Relaxed structures from a DFT study of gaseous Zn(NiPr2); name: (diisopropylamido)zinc

They can include metastable forms and fragments. An ion may have rearranged or come apart. Learned potentials proposed many of the starting structures.

The neutral form of Zn(NiPr2) (6 C, 14 H, 1 N and 1 Zn atoms, doublet), relaxed in ωB97X-D3(BJ):
22
pbc="F F F"
Zn -1.751 -1.646 0.324
C 0.932 -0.247 -2.011
C -0.236 0.318 -1.19
C -1.531 0.261 -1.998
N -0.408 -0.375 0.077
C 0.534 -0.041 1.134
C 0.56 -1.153 2.182
C 0.215 1.308 1.796
H 0.718 -1.29 -2.3
H 1.103 0.341 -2.929
H 1.867 -0.244 -1.431
H -0.022 1.388 -0.994
H -2.363 0.723 -1.443
H -1.8 -0.79 -2.221
H -1.429 0.776 -2.966
H 1.554 0.027 0.706
H 0.854 -2.114 1.73
H 1.263 -0.924 2.998
H -0.439 -1.273 2.642
H 0.983 1.587 2.536
H -0.761 1.254 2.307
H 0.158 2.115 1.049

The cation of Zn(NiPr2) (6 C, 14 H, 1 N and 1 Zn atoms, charge +1, triplet), relaxed in ωB97X-D3(BJ):
22
pbc="F F F"
Zn -1.799 -1.687 0.331
C 0.887 -0.54 -2.017
C -0.121 0.323 -1.235
C -1.454 0.466 -1.964
N -0.322 -0.303 0.059
C 0.55 0.076 1.157
C 0.764 -1.109 2.094
C -0.097 1.28 1.868
H 0.482 -1.548 -2.204
H 1.083 -0.065 -2.989
H 1.842 -0.636 -1.481
H 0.327 1.317 -1.064
H -2.173 1.061 -1.38
H -1.896 -0.523 -2.185
H -1.306 0.97 -2.93
H 1.514 0.4 0.726
H 1.2 -1.97 1.565
H 1.451 -0.83 2.907
H -0.185 -1.417 2.57
H 0.566 1.608 2.682
H -1.068 1.002 2.307
H -0.245 2.126 1.182

The anion of Zn(NiPr2) (6 C, 14 H, 1 N and 1 Zn atoms, charge -1, singlet), relaxed in ωB97X-D3(BJ):
22
pbc="F F F"
Zn -1.956 -1.837 0.385
C 0.913 -0.332 -2.01
C -0.217 0.296 -1.164
C -1.506 0.345 -1.99
N -0.428 -0.402 0.084
C 0.518 -0.012 1.104
C 0.686 -1.119 2.15
C 0.12 1.305 1.808
H 0.62 -1.352 -2.311
H 1.136 0.258 -2.921
H 1.842 -0.41 -1.422
H 0.081 1.358 -0.983
H -2.305 0.852 -1.426
H -1.858 -0.677 -2.211
H -1.355 0.869 -2.951
H 1.531 0.162 0.666
H 1.036 -2.048 1.674
H 1.4 -0.828 2.942
H -0.283 -1.341 2.63
H 0.891 1.65 2.524
H -0.827 1.156 2.352
H -0.04 2.107 1.069
